Relaxed structures: I41md NbP(101) on R-3m CuCrO2(11-20)

3 cells of NbP(101) on 2 of CuCrO2(11-20), with [11-1] along [1-10-1]; the film is strained by +1.2% and −3.5% in the plane and +0.9% along its normal. The learned potential PET-MAD placed the film on the substrate, for up to three pairs of terminations. DFT then relaxed up to 6 Å on each side of the interface, with the rest of the substrate held and the rest of the film rigid, and the same atoms of each slab alone.

The interface (26 Cr, 26 Cu, 24 Nb, 52 O and 24 P atoms), relaxed in r2SCAN+rVV10:
152
Lattice="1.6421 5.7314 0 -10.1182 0 0 0 0 44.8" pbc="T T F"
O -7.774 1.85 6.734
O -2.715 1.85 6.734
O -5.755 3.868 6.729
O -0.696 3.868 6.729
Cr -9.296 2.858 6.924
Cr -4.237 2.858 6.924
Cu -5.943 5.724 6.866
Cu -0.884 5.724 6.866
Cr -6.767 2.863 8.116
Cr -1.708 2.863 8.116
O -5.132 1.826 8.277
O -0.073 1.826 8.277
O -8.401 3.898 8.274
O -3.342 3.898 8.274
Cu -3.421 5.728 8.349
Cu 1.638 5.728 8.349
O -7.62 1.856 9.707
O -2.561 1.856 9.707
O -5.912 3.872 9.705
O -0.853 3.872 9.705
Cu -5.94 5.73 9.719
Cu -0.88 5.73 9.719
Cr -9.297 2.864 9.758
Cr -4.237 2.864 9.758
O -5.081 1.849 11.219
O -0.021 1.849 11.219
Cr -6.768 2.867 11.177
Cr -1.709 2.867 11.177
O -8.453 3.882 11.218
O -3.394 3.882 11.218
Cu -3.417 5.731 11.22
Cu 1.643 5.731 11.22
Cu -7.589 0 12.682
Cu -2.53 0 12.682
O -7.597 1.839 12.682
O -2.538 1.839 12.682
Cr -4.238 2.866 12.682
Cr 0.821 2.866 12.682
O -5.938 3.892 12.682
O -0.879 3.892 12.682
Cu -5.059 0 14.166
Cu 0 0 14.166
O -5.068 1.839 14.166
O -0.008 1.839 14.166
Cr -6.768 2.866 14.166
Cr -1.708 2.866 14.166
O -8.468 3.892 14.166
O -3.409 3.892 14.166
Cu -7.589 0 15.651
Cu -2.53 0 15.651
O -7.597 1.839 15.651
O -2.538 1.839 15.651
Cr -4.238 2.866 15.651
Cr 0.821 2.866 15.651
O -5.938 3.892 15.651
O -0.879 3.892 15.651
Cu -5.059 0 17.136
Cu 0 0 17.136
O -5.068 1.839 17.136
O -0.008 1.839 17.136
Cr -6.768 2.866 17.136
Cr -1.708 2.866 17.136
O -8.468 3.892 17.136
O -3.409 3.892 17.136
Cu -7.589 0 18.62
Cu -2.53 0 18.62
O -7.597 1.839 18.62
O -2.538 1.839 18.62
Cr -4.238 2.866 18.62
Cr 0.821 2.866 18.62
O -5.938 3.892 18.62
O -0.879 3.892 18.62
O -5.062 1.824 20.092
O -0.021 1.83 20.076
Cr -6.764 2.851 20.098
Cr -1.714 2.866 20.106
O -8.465 3.88 20.108
O -3.423 3.875 20.131
Cu -3.425 5.714 20.104
Cu 1.639 5.719 20.091
O -7.616 1.779 21.493
Cu -5.967 5.663 21.531
O -2.536 1.842 21.59
Cr -9.305 2.822 21.568
Cr -4.257 2.814 21.618
O -5.954 3.827 21.624
O -0.867 3.889 21.572
Cu -0.863 5.727 21.565
O -0.076 1.736 22.943
O -5.098 1.691 23.009
Cu -3.461 5.598 23.047
Cu 1.594 5.605 23.024
Cr -6.806 2.68 23.076
Cr -1.698 2.854 23.096
O -8.493 3.743 23.133
O -3.479 3.779 23.184
Cu -0.785 5.674 24.149
O -7.756 1.484 24.157
Cu -5.942 5.395 24.151
O -2.46 1.797 24.434
Cr -9.3 2.531 24.514
O -0.711 3.802 24.573
Cr -4.206 2.544 24.665
O -6.09 3.575 24.683
P -0.235 0.433 25.989
P -3.863 0.388 26.123
P -7.084 0.36 26.375
Nb -7.101 4.264 26.467
Nb -0.363 4.383 26.509
Nb -3.796 4.362 26.72
Nb -2.059 1.7 27.329
Nb -8.803 1.742 27.428
Nb -5.393 1.719 27.471
P -8.815 4.026 28.385
P -2.031 3.975 28.391
P -5.494 3.985 28.455
P -0.377 1.349 29.219
P -7.119 1.348 29.29
P -3.702 1.347 29.254
Nb -7.16 5.304 29.804
Nb -3.761 5.301 29.799
Nb -0.387 5.306 29.79
Nb -8.81 2.671 30.573
Nb -5.42 2.661 30.596
Nb -2.042 2.668 30.578
P -5.455 4.916 31.67
P -2.082 4.916 31.67
P 1.291 4.916 31.67
P -7.11 2.266 32.447
P -3.737 2.266 32.447
P -0.364 2.266 32.447
Nb -8.787 0.501 33.018
Nb -5.414 0.501 33.018
Nb -2.042 0.501 33.018
Nb -8.802 3.58 33.807
Nb -5.429 3.58 33.807
Nb -2.057 3.58 33.807
P -7.103 0.117 34.869
P -3.73 0.117 34.869
P -0.358 0.117 34.869
P -7.114 3.205 35.712
P -3.741 3.205 35.712
P -0.368 3.205 35.712
Nb -8.793 1.386 36.262
Nb -5.421 1.386 36.262
Nb -2.048 1.386 36.262
Nb -5.433 4.579 36.915
Nb -2.06 4.579 36.915
Nb 1.313 4.579 36.915
P -7.124 0.92 38.126
P -3.751 0.92 38.126
P -0.378 0.92 38.126

The strained slab of I41md NbP(101) alone (24 Nb and 24 P atoms), relaxed in r2SCAN+rVV10:
48
Lattice="1.6421 5.7314 0 -10.1182 0 0 0 0 25.6" pbc="T T F"
P -7.115 0.352 6.802
P -3.743 0.352 6.802
P -0.37 0.352 6.802
Nb -7.156 4.351 7.332
Nb -3.783 4.351 7.332
Nb -0.411 4.351 7.332
Nb -8.805 1.661 8.089
Nb -5.432 1.661 8.089
Nb -2.059 1.661 8.089
P -8.839 3.93 9.105
P -5.467 3.93 9.105
P -2.094 3.93 9.105
P -7.121 1.295 9.938
P -3.748 1.295 9.938
P -0.375 1.295 9.938
Nb -7.157 5.245 10.474
Nb -3.784 5.245 10.474
Nb -0.411 5.245 10.474
Nb -8.812 2.617 11.268
Nb -5.44 2.617 11.268
Nb -2.067 2.617 11.268
P -5.469 4.865 12.357
P -2.097 4.865 12.357
P 1.276 4.865 12.357
P -7.125 2.215 13.133
P -3.752 2.215 13.133
P -0.379 2.215 13.133
Nb -8.802 0.45 13.704
Nb -5.429 0.45 13.704
Nb -2.056 0.45 13.704
Nb -8.817 3.528 14.493
Nb -5.444 3.528 14.493
Nb -2.071 3.528 14.493
P -7.118 0.066 15.555
P -3.745 0.066 15.555
P -0.372 0.066 15.555
P -7.129 3.154 16.398
P -3.756 3.154 16.398
P -0.383 3.154 16.398
Nb -8.808 1.334 16.948
Nb -5.436 1.334 16.948
Nb -2.063 1.334 16.948
Nb -5.448 4.527 17.601
Nb -2.075 4.527 17.601
Nb 1.298 4.527 17.601
P -7.139 0.868 18.812
P -3.766 0.868 18.812
P -0.393 0.868 18.812

The interface (26 Cr, 26 Cu, 24 Nb, 52 O and 24 P atoms), relaxed in r2SCAN+rVV10:
152
Lattice="1.6421 5.7314 0 -10.1182 0 0 0 0 44.8" pbc="T T F"
O -7.774 1.85 6.842
O -2.715 1.85 6.842
O -5.755 3.868 6.836
O -0.696 3.868 6.836
Cr -9.296 2.858 7.032
Cr -4.237 2.858 7.032
Cu -5.943 5.724 6.974
Cu -0.884 5.724 6.974
Cr -6.767 2.863 8.223
Cr -1.708 2.863 8.223
O -5.132 1.826 8.384
O -0.073 1.826 8.384
O -8.401 3.898 8.381
O -3.342 3.898 8.381
Cu -3.421 5.728 8.456
Cu 1.638 5.728 8.456
O -7.62 1.856 9.815
O -2.561 1.856 9.815
O -5.912 3.872 9.812
O -0.853 3.872 9.812
Cu -5.94 5.73 9.826
Cu -0.88 5.73 9.826
Cr -9.297 2.864 9.865
Cr -4.237 2.864 9.865
O -5.081 1.849 11.326
O -0.021 1.849 11.326
Cr -6.768 2.867 11.284
Cr -1.709 2.867 11.284
O -8.453 3.882 11.326
O -3.394 3.882 11.326
Cu -3.417 5.731 11.327
Cu 1.643 5.731 11.327
Cu -7.589 0 12.789
Cu -2.53 0 12.789
O -7.597 1.839 12.789
O -2.538 1.839 12.789
Cr -4.238 2.866 12.789
Cr 0.821 2.866 12.789
O -5.938 3.892 12.789
O -0.879 3.892 12.789
Cu -5.059 0 14.274
Cu 0 0 14.274
O -5.068 1.839 14.274
O -0.008 1.839 14.274
Cr -6.768 2.866 14.274
Cr -1.708 2.866 14.274
O -8.468 3.892 14.274
O -3.409 3.892 14.274
Cu -7.589 0 15.759
Cu -2.53 0 15.759
O -7.597 1.839 15.759
O -2.538 1.839 15.759
Cr -4.238 2.866 15.759
Cr 0.821 2.866 15.759
O -5.938 3.892 15.759
O -0.879 3.892 15.759
Cu -5.059 0 17.243
Cu 0 0 17.243
O -5.068 1.839 17.243
O -0.008 1.839 17.243
Cr -6.768 2.866 17.243
Cr -1.708 2.866 17.243
O -8.468 3.892 17.243
O -3.409 3.892 17.243
Cu -7.589 0 18.728
Cu -2.53 0 18.728
O -7.597 1.839 18.728
O -2.538 1.839 18.728
Cr -4.238 2.866 18.728
Cr 0.821 2.866 18.728
O -5.938 3.892 18.728
O -0.879 3.892 18.728
Cu -5.051 0.001 20.216
Cu 0 0.005 20.224
O -5.048 1.839 20.217
O -0.012 1.849 20.231
Cr -6.767 2.856 20.196
Cr -1.697 2.881 20.239
O -8.474 3.891 20.208
O -3.397 3.892 20.214
O -7.616 1.825 21.644
O -5.924 3.88 21.625
Cu -5.954 5.72 21.623
Cr -4.221 2.879 21.71
Cr 0.821 2.891 21.715
O -0.864 3.93 21.73
Cu -2.482 0.046 21.751
O -2.481 1.896 21.785
Cu -5.024 0.018 23.136
Cr -6.766 2.85 23.13
O -8.417 3.971 23.093
Cu -10.081 0.1 23.162
O -5.047 1.842 23.182
O -3.403 3.917 23.189
O 0.026 1.954 23.331
Cr -1.695 2.947 23.299
O -5.891 3.971 24.284
Cu -2.478 0.26 24.352
O -7.589 1.827 24.502
Cu -7.667 0.02 24.6
O -2.598 2.043 24.735
Cr -9.035 2.991 24.706
Cr -4.353 2.984 24.696
O -0.687 4.11 24.776
P -7.698 4.736 26.18
P -4.066 4.83 26.232
P -0.84 4.669 26.356
P -5.756 2.209 26.91
P -9.238 2.186 26.995
P -2.411 2.193 27.2
Nb -7.488 0.379 27.494
Nb -4.103 0.396 27.568
Nb -0.771 0.372 27.561
Nb -7.469 3.469 28.314
Nb -4.134 3.494 28.367
Nb -0.75 3.465 28.433
P -5.807 0.017 29.423
P -7.519 5.721 29.415
P -2.426 0.009 29.46
P -5.814 3.097 30.243
P -9.155 3.094 30.251
P -2.447 3.097 30.282
Nb -7.488 1.311 30.784
Nb -4.12 1.317 30.797
Nb -0.732 1.316 30.794
Nb -7.498 4.419 31.585
Nb -4.126 4.419 31.585
Nb -0.753 4.419 31.585
P -9.17 0.936 32.673
P -5.798 0.936 32.673
P -2.425 0.936 32.673
P -5.81 4.091 33.462
P -2.438 4.091 33.462
P 0.935 4.091 33.462
Nb -7.487 2.294 33.98
Nb -4.115 2.294 33.98
Nb -0.742 2.294 33.98
Nb -7.503 5.365 34.86
Nb -4.13 5.365 34.86
Nb -0.757 5.365 34.86
P -9.174 1.942 35.792
P -5.801 1.942 35.792
P -2.429 1.942 35.792
P -5.814 4.968 36.84
P -2.442 4.968 36.84
P 0.931 4.968 36.84
Nb -7.489 3.116 37.173
Nb -4.116 3.116 37.173
Nb -0.744 3.116 37.173
Nb -9.149 0.75 37.849
Nb -5.776 0.75 37.849
Nb -2.403 0.75 37.849

The strained slab of I41md NbP(101) alone (24 Nb and 24 P atoms), relaxed in r2SCAN+rVV10:
48
Lattice="1.6421 5.7314 0 -10.1182 0 0 0 0 25.6" pbc="T T F"
P -7.505 4.715 7.018
P -4.132 4.715 7.018
P -0.759 4.715 7.018
P -9.156 2.195 7.782
P -5.783 2.195 7.782
P -2.41 2.195 7.782
Nb -7.457 0.374 8.273
Nb -4.085 0.374 8.273
Nb -0.712 0.374 8.273
Nb -7.473 3.477 9.098
Nb -4.1 3.477 9.098
Nb -0.727 3.477 9.098
P -9.144 0.018 10.177
P -5.772 0.018 10.177
P -2.399 0.018 10.177
P -9.158 3.111 11.014
P -5.785 3.111 11.014
P -2.413 3.111 11.014
Nb -7.464 1.331 11.554
Nb -4.091 1.331 11.554
Nb -0.718 1.331 11.554
Nb -7.477 4.429 12.343
Nb -4.104 4.429 12.343
Nb -0.731 4.429 12.343
P -9.149 0.946 13.431
P -5.776 0.946 13.431
P -2.403 0.946 13.431
P -5.789 4.101 14.22
P -2.416 4.101 14.22
P 0.957 4.101 14.22
Nb -7.466 2.304 14.738
Nb -4.093 2.304 14.738
Nb -0.72 2.304 14.738
Nb -7.481 5.375 15.618
Nb -4.108 5.375 15.618
Nb -0.735 5.375 15.618
P -9.152 1.952 16.55
P -5.779 1.952 16.55
P -2.407 1.952 16.55
P -5.793 4.978 17.597
P -2.42 4.978 17.597
P 0.953 4.978 17.597
Nb -7.467 3.126 17.93
Nb -4.095 3.126 17.93
Nb -0.722 3.126 17.93
Nb -9.127 0.76 18.607
Nb -5.754 0.76 18.607
Nb -2.382 0.76 18.607
